Relaxed point defects in InAl2N3 (Cmc21)

Each is one defect in a periodic cell, named by the atoms that it adds and removes. Nearby atoms may have rearranged, and its site needn't be the most stable one. Unless it was free, the lattice is the bulk crystal's, which may come from another functional.

V in place of one In atom (Al24In11N36V, charge +2), loosely relaxed in r2SCAN:
72
Lattice="9.7598 0 0 0 0 10.3982 4.8799 -8.4179 5.1991" pbc="T T T"
N 3.086 -0.833 0.684
N 6.681 -0.832 0.683
In 4.883 -3.779 2.574
Al 8.099 -3.715 2.561
Al 11.428 -3.715 2.561
In 9.766 -0.982 2.642
Al 3.211 -0.914 2.576
Al 6.558 -0.914 2.575
N 9.764 -4.488 2.999
N 4.885 -1.665 3.017
N 3.08 -4.76 3.27
N 6.686 -4.76 3.271
N 1.799 -1.969 3.267
N 7.972 -1.968 3.265
Al 8.098 -7.541 5.15
Al 11.426 -7.541 5.15
Al 3.251 -4.677 5.142
Al 6.514 -4.678 5.142
V 4.884 -7.425 5.176
In 9.763 -4.615 5.18
Al 1.687 -1.909 5.173
Al 8.08 -1.908 5.172
In 4.883 -1.794 5.2
N 9.761 -6.743 5.624
N 4.882 -3.923 5.624
N 9.763 -1.144 5.639
N 6.463 -6.577 5.78
N 13.065 -6.576 5.777
N 7.938 -3.681 5.868
N 11.587 -3.683 5.869
N 3.069 -0.837 5.867
N 6.698 -0.836 5.867
Al 6.522 -6.552 7.789
In 9.764 -6.606 7.82
Al 13.005 -6.55 7.788
In 4.883 -3.797 7.808
Al 8.087 -3.739 7.765
Al 11.44 -3.739 7.766
In 9.763 -1.041 7.801
Al 3.214 -0.918 7.755
Al 6.552 -0.917 7.754
N 4.883 -7.302 8.249
N 9.763 -4.476 8.203
N 4.884 -1.672 8.207
N 7.939 -7.576 8.457
N 11.589 -7.576 8.457
N 3.079 -4.803 8.458
N 6.688 -4.802 8.457
N 1.808 -1.972 8.47
N 7.958 -1.972 8.47
Al 1.713 -1.859 10.348
Al 8.052 -1.86 10.348
Al 8.075 -7.504 10.369
Al 11.45 -7.503 10.369
In 4.883 -7.426 10.406
Al 3.206 -4.693 10.369
Al 6.56 -4.694 10.37
In 9.763 -4.616 10.382
In 4.883 -1.811 10.389
N 9.764 -0.847 10.738
N 9.762 -6.747 10.79
N 4.882 -3.934 10.794
N 6.669 -6.45 11.122
N 12.857 -6.449 11.121
N 7.973 -3.606 11.061
N 11.55 -3.605 11.06
In 9.763 -6.61 12.972
Al 6.596 -6.505 13.016
Al 12.929 -6.504 13.016
N 7.964 -7.59 13.674
N 11.561 -7.589 13.674
N 4.882 -7.274 13.732

V in place of one In atom (Al24In11N36V, atomic moments summing to 1.8 μB), loosely relaxed in r2SCAN:
72
Lattice="9.7598 0 0 0 0 10.3982 4.8799 -8.4179 5.1991" pbc="T T T"
N 3.081 -0.836 0.678
N 6.684 -0.835 0.679
In 4.885 -3.8 2.591
Al 8.091 -3.716 2.569
Al 11.435 -3.717 2.568
In 9.764 -0.994 2.56
Al 3.207 -0.916 2.572
Al 6.562 -0.916 2.572
N 9.763 -4.482 3.006
N 4.884 -1.67 3.014
N 3.074 -4.766 3.268
N 6.693 -4.767 3.27
N 1.8 -1.967 3.274
N 7.968 -1.967 3.275
Al 8.075 -7.51 5.163
Al 11.449 -7.51 5.163
V 4.883 -7.42 5.24
Al 3.223 -4.709 5.158
Al 6.542 -4.709 5.159
In 9.762 -4.615 5.193
Al 1.672 -1.893 5.176
Al 8.093 -1.893 5.176
In 4.883 -1.807 5.199
N 9.761 -6.745 5.615
N 4.882 -3.934 5.612
N 9.763 -1.131 5.648
N 6.61 -6.492 5.833
N 12.915 -6.492 5.832
N 7.948 -3.655 5.87
N 11.576 -3.655 5.869
N 3.074 -0.836 5.869
N 6.692 -0.834 5.87
Al 6.55 -6.537 7.746
Al 12.978 -6.536 7.745
In 9.764 -6.614 7.803
In 4.885 -3.81 7.798
Al 8.088 -3.725 7.766
Al 11.439 -3.726 7.765
Al 3.21 -0.918 7.762
Al 6.557 -0.919 7.763
In 9.763 -0.966 7.851
N 4.884 -7.293 8.193
N 9.764 -4.482 8.207
N 4.884 -1.679 8.204
N 7.948 -7.582 8.47
N 11.58 -7.581 8.469
N 3.075 -4.793 8.469
N 6.693 -4.792 8.47
N 1.816 -1.978 8.467
N 7.95 -1.978 8.469
Al 8.078 -7.501 10.371
Al 11.446 -7.501 10.371
In 4.883 -7.428 10.374
Al 3.208 -4.699 10.371
Al 6.558 -4.699 10.372
In 9.762 -4.611 10.391
Al 1.681 -1.87 10.355
Al 8.085 -1.87 10.356
In 4.883 -1.804 10.391
N 9.762 -6.744 10.801
N 4.882 -3.935 10.803
N 9.763 -1.03 10.758
N 6.673 -6.453 11.1
N 12.852 -6.452 11.099
N 7.962 -3.626 11.069
N 11.561 -3.626 11.068
In 9.764 -6.612 12.989
Al 6.547 -6.53 13.012
Al 12.979 -6.529 13.012
N 4.883 -7.27 13.579
N 7.965 -7.589 13.669
N 11.561 -7.589 13.67

V in place of one In atom (Al24In11N36V, charge +1, atomic moments summing to 0.9 μB), loosely relaxed in r2SCAN:
72
Lattice="9.7598 0 0 0 0 10.3982 4.8799 -8.4179 5.1991" pbc="T T T"
N 3.088 -0.835 0.678
N 6.69 -0.833 0.682
In 4.886 -3.788 2.583
Al 8.094 -3.717 2.57
Al 11.432 -3.717 2.561
In 9.761 -0.987 2.6
Al 3.21 -0.915 2.571
Al 6.561 -0.915 2.574
N 9.764 -4.485 3.002
N 4.886 -1.666 3.014
N 3.078 -4.764 3.262
N 6.689 -4.762 3.277
N 1.797 -1.967 3.265
N 7.97 -1.968 3.274
Al 3.241 -4.677 5.142
Al 8.083 -7.524 5.155
Al 11.435 -7.527 5.156
V 4.861 -7.427 5.213
Al 6.527 -4.713 5.159
In 9.76 -4.614 5.185
Al 1.679 -1.899 5.17
Al 8.085 -1.906 5.179
In 4.885 -1.801 5.198
N 9.76 -6.742 5.621
N 4.889 -3.928 5.619
N 9.761 -1.14 5.645
N 6.524 -6.558 5.823
N 12.993 -6.519 5.78
N 7.939 -3.676 5.875
N 11.579 -3.667 5.865
N 3.073 -0.836 5.864
N 6.695 -0.835 5.87
In 9.761 -6.61 7.813
Al 6.533 -6.545 7.775
Al 12.994 -6.543 7.752
In 4.888 -3.802 7.804
Al 8.088 -3.73 7.772
Al 11.438 -3.733 7.761
In 9.759 -0.999 7.826
Al 3.214 -0.917 7.754
Al 6.558 -0.919 7.761
N 4.879 -7.298 8.223
N 9.764 -4.479 8.206
N 4.885 -1.675 8.205
N 7.943 -7.581 8.467
N 11.587 -7.575 8.457
N 3.077 -4.8 8.455
N 6.692 -4.798 8.471
N 1.814 -1.974 8.457
N 7.957 -1.974 8.478
Al 1.709 -1.868 10.34
Al 8.073 -7.5 10.374
Al 11.449 -7.503 10.366
In 4.883 -7.429 10.389
Al 3.21 -4.696 10.364
Al 6.562 -4.695 10.378
In 9.763 -4.613 10.387
Al 8.085 -1.857 10.36
In 4.89 -1.805 10.389
N 9.793 -0.933 10.746
N 9.762 -6.746 10.793
N 4.883 -3.933 10.798
N 6.666 -6.452 11.121
N 12.855 -6.451 11.105
N 7.972 -3.611 11.069
N 11.559 -3.616 11.059
In 9.757 -6.611 12.98
Al 6.556 -6.516 13.028
Al 12.948 -6.521 13.009
N 7.957 -7.59 13.67
N 11.555 -7.588 13.672
N 4.868 -7.272 13.671

V in place of one In atom (Al24In11N36V, charge +2), relaxed in HSE06:
72
Lattice="9.7598 0 0 0 0 10.3982 4.8799 -8.4179 5.1991" pbc="T T T"
N 3.09 -0.837 0.68
N 6.675 -0.835 0.679
In 4.884 -3.781 2.573
Al 8.1 -3.715 2.561
Al 11.426 -3.715 2.561
In 9.765 -0.976 2.637
Al 3.213 -0.915 2.576
Al 6.556 -0.914 2.576
N 9.764 -4.493 3.006
N 4.885 -1.673 3.021
N 3.085 -4.759 3.268
N 6.682 -4.758 3.269
N 1.791 -1.964 3.264
N 7.977 -1.964 3.263
Al 11.426 -7.54 5.15
Al 3.253 -4.68 5.142
Al 6.511 -4.68 5.143
Al 8.099 -7.541 5.151
V 4.883 -7.429 5.172
In 9.762 -4.616 5.177
Al 1.685 -1.909 5.174
Al 8.08 -1.908 5.174
In 4.882 -1.794 5.194
N 9.761 -6.738 5.626
N 4.882 -3.917 5.627
N 9.762 -1.137 5.647
N 6.444 -6.59 5.772
N 13.083 -6.589 5.77
N 7.941 -3.687 5.866
N 11.583 -3.688 5.865
N 3.075 -0.839 5.864
N 6.691 -0.838 5.864
Al 6.52 -6.552 7.789
In 9.764 -6.605 7.813
Al 13.009 -6.551 7.789
In 4.884 -3.797 7.802
Al 8.087 -3.74 7.766
Al 11.441 -3.74 7.766
In 9.764 -1.044 7.804
Al 3.217 -0.918 7.754
Al 6.551 -0.918 7.755
N 9.764 -4.481 8.208
N 4.885 -1.679 8.214
N 4.884 -7.306 8.26
N 7.945 -7.572 8.454
N 11.583 -7.57 8.453
N 3.086 -4.8 8.456
N 6.681 -4.8 8.455
N 1.805 -1.968 8.469
N 7.962 -1.968 8.47
Al 1.71 -1.857 10.349
Al 8.077 -7.502 10.369
Al 11.448 -7.501 10.369
In 4.883 -7.426 10.412
Al 3.206 -4.692 10.371
Al 6.558 -4.693 10.371
In 9.761 -4.615 10.379
Al 8.055 -1.858 10.35
In 4.882 -1.814 10.387
N 9.763 -0.825 10.74
N 9.762 -6.739 10.796
N 4.881 -3.931 10.802
N 6.664 -6.452 11.122
N 12.861 -6.451 11.122
N 7.978 -3.606 11.058
N 11.543 -3.605 11.057
In 9.764 -6.608 12.969
Al 6.596 -6.505 13.018
Al 12.932 -6.505 13.018
N 7.971 -7.586 13.672
N 11.556 -7.585 13.672
N 4.884 -7.283 13.751

V in place of one In atom (Al24In11N36V, charge +1, atomic moments summing to 0.9 μB), relaxed in HSE06:
72
Lattice="9.7598 0 0 0 0 10.3982 4.8799 -8.4179 5.1991" pbc="T T T"
N 3.087 -0.837 0.676
N 6.677 -0.836 0.677
In 4.885 -3.789 2.58
Al 8.095 -3.717 2.565
Al 11.431 -3.717 2.564
In 9.764 -0.984 2.594
Al 3.211 -0.915 2.573
Al 6.559 -0.913 2.574
N 9.763 -4.491 3.009
N 4.886 -1.674 3.019
N 3.084 -4.761 3.266
N 6.683 -4.762 3.269
N 1.791 -1.964 3.266
N 7.977 -1.964 3.268
Al 8.083 -7.521 5.16
Al 11.441 -7.523 5.157
V 4.882 -7.432 5.204
Al 3.243 -4.699 5.15
Al 6.525 -4.699 5.153
In 9.761 -4.617 5.183
Al 1.679 -1.903 5.174
Al 8.088 -1.901 5.176
In 4.882 -1.801 5.194
N 9.764 -6.739 5.625
N 4.883 -3.922 5.621
N 9.764 -1.132 5.65
N 6.515 -6.546 5.801
N 13.016 -6.546 5.795
N 7.947 -3.675 5.866
N 11.579 -3.677 5.865
N 3.077 -0.84 5.865
N 6.688 -0.837 5.866
In 9.763 -6.609 7.808
Al 6.533 -6.543 7.761
Al 12.996 -6.545 7.765
In 4.885 -3.803 7.798
Al 8.089 -3.731 7.766
Al 11.439 -3.732 7.766
In 9.764 -0.998 7.823
Al 3.214 -0.919 7.76
Al 6.554 -0.918 7.76
N 4.884 -7.303 8.23
N 9.764 -4.484 8.211
N 4.885 -1.683 8.212
N 7.948 -7.575 8.459
N 11.579 -7.572 8.46
N 3.084 -4.796 8.459
N 6.685 -4.794 8.461
N 1.806 -1.97 8.466
N 7.962 -1.969 8.468
Al 8.075 -7.501 10.37
Al 11.446 -7.499 10.372
In 4.884 -7.428 10.393
Al 3.206 -4.694 10.371
Al 6.558 -4.696 10.372
In 9.76 -4.614 10.384
Al 1.688 -1.859 10.353
Al 8.074 -1.86 10.354
In 4.881 -1.809 10.388
N 9.763 -0.917 10.75
N 9.76 -6.74 10.802
N 4.882 -3.93 10.805
N 6.663 -6.454 11.113
N 12.861 -6.452 11.111
N 7.973 -3.615 11.062
N 11.548 -3.614 11.059
In 9.763 -6.611 12.978
Al 6.565 -6.521 13.02
Al 12.964 -6.521 13.018
N 7.969 -7.587 13.672
N 11.557 -7.584 13.67
N 4.884 -7.282 13.678

V in place of one In atom (Al24In11N36V, atomic moments summing to 1.9 μB), loosely relaxed in HSE06:
72
Lattice="9.7598 0 0 0 0 10.3982 4.8799 -8.4179 5.1991" pbc="T T T"
N 3.086 -0.84 0.672
N 6.679 -0.834 0.673
In 4.882 -3.799 2.588
Al 8.095 -3.721 2.569
Al 11.438 -3.717 2.571
In 9.762 -0.992 2.556
Al 3.21 -0.918 2.57
Al 6.563 -0.913 2.571
N 9.767 -4.488 3.016
N 4.888 -1.676 3.015
N 3.082 -4.769 3.269
N 6.685 -4.765 3.268
N 1.793 -1.961 3.27
N 7.974 -1.966 3.27
Al 8.07 -7.505 5.167
Al 11.451 -7.501 5.166
V 4.884 -7.424 5.238
Al 3.216 -4.713 5.164
Al 6.543 -4.711 5.163
In 9.763 -4.624 5.195
Al 1.671 -1.891 5.176
Al 8.087 -1.893 5.176
In 4.883 -1.815 5.192
N 9.759 -6.747 5.618
N 4.879 -3.937 5.614
N 9.758 -1.131 5.645
N 6.597 -6.496 5.832
N 12.93 -6.5 5.831
N 7.956 -3.658 5.868
N 11.567 -3.655 5.869
N 3.084 -0.839 5.865
N 6.68 -0.834 5.867
Al 6.553 -6.533 7.746
Al 12.982 -6.536 7.745
In 9.763 -6.608 7.795
In 4.883 -3.807 7.792
Al 8.092 -3.725 7.766
Al 11.441 -3.722 7.768
In 9.763 -0.965 7.835
Al 3.213 -0.92 7.762
Al 6.561 -0.916 7.764
N 4.888 -7.297 8.203
N 9.767 -4.484 8.216
N 4.888 -1.682 8.21
N 7.955 -7.58 8.467
N 11.573 -7.574 8.466
N 3.083 -4.789 8.468
N 6.685 -4.784 8.467
N 1.807 -1.968 8.468
N 7.961 -1.973 8.468
Al 8.075 -7.499 10.371
Al 11.445 -7.496 10.37
In 4.883 -7.433 10.385
Al 3.203 -4.698 10.373
Al 6.557 -4.696 10.372
In 9.763 -4.613 10.392
Al 1.671 -1.869 10.36
Al 8.088 -1.871 10.36
In 4.883 -1.811 10.389
N 9.759 -6.741 10.807
N 4.879 -3.935 10.808
N 9.758 -1.02 10.764
N 6.666 -6.452 11.096
N 12.858 -6.454 11.095
N 7.968 -3.63 11.068
N 11.555 -3.626 11.068
In 9.763 -6.609 12.987
Al 6.545 -6.532 13.01
Al 12.989 -6.534 13.009
N 4.888 -7.281 13.586
N 7.968 -7.589 13.669
N 11.56 -7.582 13.669
